Relaxed point defects in Ag2HgGeSe2S2 (C2)

Each is one defect in a periodic cell, named by the atoms that it adds and removes. Nearby atoms may have rearranged, and its site needn't be the most stable one. Unless it was free, the lattice is the bulk crystal's, which may come from another functional.

P in place of one S atom (Ag12Ge6Hg6PS11Se12, charge -1), relaxed in r2SCAN+rVV10:
48
Lattice="3.9668 -8.5301 5.2392 3.9668 8.5301 5.2392 -5.0442 0 10.3666" pbc="T T T"
S 0.493 -1.366 1.882
Ag 1.631 -2.578 3.711
Ag 1.571 3.067 3.743
Se -0.42 1.222 4.295
Hg 3.945 5.317 5.244
Hg 3.958 -0.481 5.259
Hg 4.102 -5.864 5.623
Se 1.798 -1.63 6.161
Se 1.817 4.063 6.152
Ag -0.081 0.28 6.722
S -2.033 -1.316 7.013
S 4.438 1.493 7.084
P 4.67 -4.116 7.217
Ge 2.756 -3.102 7.843
Ge 2.682 8.317 7.826
Ge 2.705 2.658 7.861
S 0.908 -4.163 8.571
S 0.926 1.532 8.583
Ag -0.994 -2.532 8.872
Ag 5.531 0.215 8.883
Ag -1.025 3.123 8.914
Se 3.534 -1.556 9.537
Se -2.952 1.265 9.475
Se 3.62 4.088 9.549
Hg 1.388 -6.042 10.378
Hg 1.391 -0.375 10.43
Hg 1.462 5.272 10.452
Se -0.761 -1.596 11.297
Se 5.833 1.173 11.309
Se -0.719 4.122 11.323
Ag 3.849 -2.574 11.918
Ag -2.675 0.302 11.889
Ag 3.968 3.037 11.946
S 1.929 1.541 12.243
S 1.931 -4.191 12.253
Ge 0.166 -3.032 12.975
Ge 0.163 2.664 13.008
Ge 0.178 8.36 13.017
S -1.538 -4.211 13.736
S 4.904 -1.383 13.802
S -1.548 1.457 13.76
Ag 3.087 0.351 14.063
Se 1.098 -1.514 14.58
Se 1.059 4.096 14.707
Se 3.225 1.225 16.535
Ag 1.257 -2.423 17.002
Ag 1.308 3.123 17.137
S 2.409 -1.381 18.933

P in place of one S atom (Ag12Ge6Hg6PS11Se12, charge +1), relaxed in r2SCAN+rVV10:
48
Lattice="3.9668 -8.5301 5.2392 3.9668 8.5301 5.2392 -5.0442 0 10.3666" pbc="T T T"
S 0.529 -1.352 1.916
Ag 1.467 3.287 3.365
Ag 1.537 -2.695 3.743
Se -0.322 1.465 4.141
Hg 3.585 -0.098 5.174
Hg 4.016 -5.908 5.306
Hg 4.058 5.227 5.363
Se 1.57 -1.499 6.043
Se 1.828 4.017 6.048
P 4.61 -3.828 6.619
Ag -0.233 0.61 6.571
S -1.871 -1.265 7.149
S 4.412 1.447 7.128
Ge 2.686 -2.87 7.619
Ge -3.669 -0.129 7.826
Ge 2.742 8.401 7.773
Ge 2.674 2.659 7.856
S 1.02 -4.153 8.414
S 0.963 1.439 8.572
Ag -0.916 3.082 8.711
Ag 5.492 0.149 8.911
Ag -0.761 -2.46 9.063
Se 3.586 -1.672 9.499
Se -2.839 1.35 9.488
Se 3.596 3.986 9.608
Hg 1.467 -5.887 10.411
Hg 1.418 -0.544 10.392
Hg 1.65 5.464 10.545
Se -0.517 4.043 11.187
Se 5.851 1.245 11.28
Se -0.76 -1.542 11.529
Ag -2.725 0.367 11.885
Ag 3.984 -2.618 11.974
Ag 3.816 2.868 12.05
S 1.884 -4.038 12.321
S 1.908 1.284 12.36
Ge 0.278 2.671 12.961
Ge -0.021 -3.188 13.106
S -1.782 -4.425 13.544
S -1.584 1.634 13.688
S 4.996 -1.311 13.821
Ag 3.156 0.348 14.212
Se 1.17 4.187 14.577
Se 0.425 -2.243 15.436
Se 3.367 1.282 16.585
Ag 1.182 2.978 16.813
Ag 1.738 -3.047 17.87
S 2.551 -1.213 19.198

P in place of one S atom (Ag12Ge6Hg6PS11Se12, atomic moments summing to 0.7 μB), loosely relaxed in r2SCAN+rVV10:
48
Lattice="3.9668 -8.5301 5.2392 3.9668 8.5301 5.2392 -5.0442 0 10.3666" pbc="T T T"
S 0.508 -1.309 1.893
Ag 1.561 -2.605 3.708
Ag 1.62 3.155 3.692
Se -0.413 1.38 4.2
Hg 3.942 -0.344 5.261
Hg 3.983 -5.931 5.414
Se 1.787 -1.573 6.108
Se 1.839 4.128 6.132
Ag -0.093 0.375 6.58
S -1.975 -1.266 7.009
P 4.499 -4.241 7.134
S 4.471 1.543 7.068
Ge 2.67 -3.038 7.799
Ge 2.711 2.682 7.829
Ge 2.684 8.387 7.774
S 0.858 -4.142 8.505
S 0.955 1.5 8.514
Ag 5.473 0.081 8.771
Ag -0.996 3.068 8.819
Ag -0.955 -2.439 8.913
Se 3.533 -1.622 9.544
Se -2.945 1.283 9.455
Se 3.619 4.067 9.55
Hg 1.373 -5.949 10.367
Hg 1.411 -0.343 10.408
Hg 1.518 5.369 10.441
Se 5.776 1.124 11.206
Se -0.636 4.067 11.233
Se -0.735 -1.543 11.357
Ag -2.665 0.345 11.878
Ag 3.966 2.959 11.935
Ag 3.871 -2.55 11.996
S 1.924 -4.138 12.262
S 1.948 1.48 12.294
Ge 0.148 -3.023 13.016
Ge 0.21 2.684 12.99
Ge 0.208 8.393 12.975
S -1.59 -4.214 13.691
S -1.536 1.514 13.737
S 4.935 -1.303 13.828
Ag 2.873 0.152 14.146
Se 1.092 4.16 14.653
Se 1.032 -1.694 14.838
Hg -1.028 5.357 15.659
Se 3.255 1.258 16.501
Ag 1.337 3.144 17.041
Ag 1.336 -2.78 17.262
S 2.464 -1.36 18.937
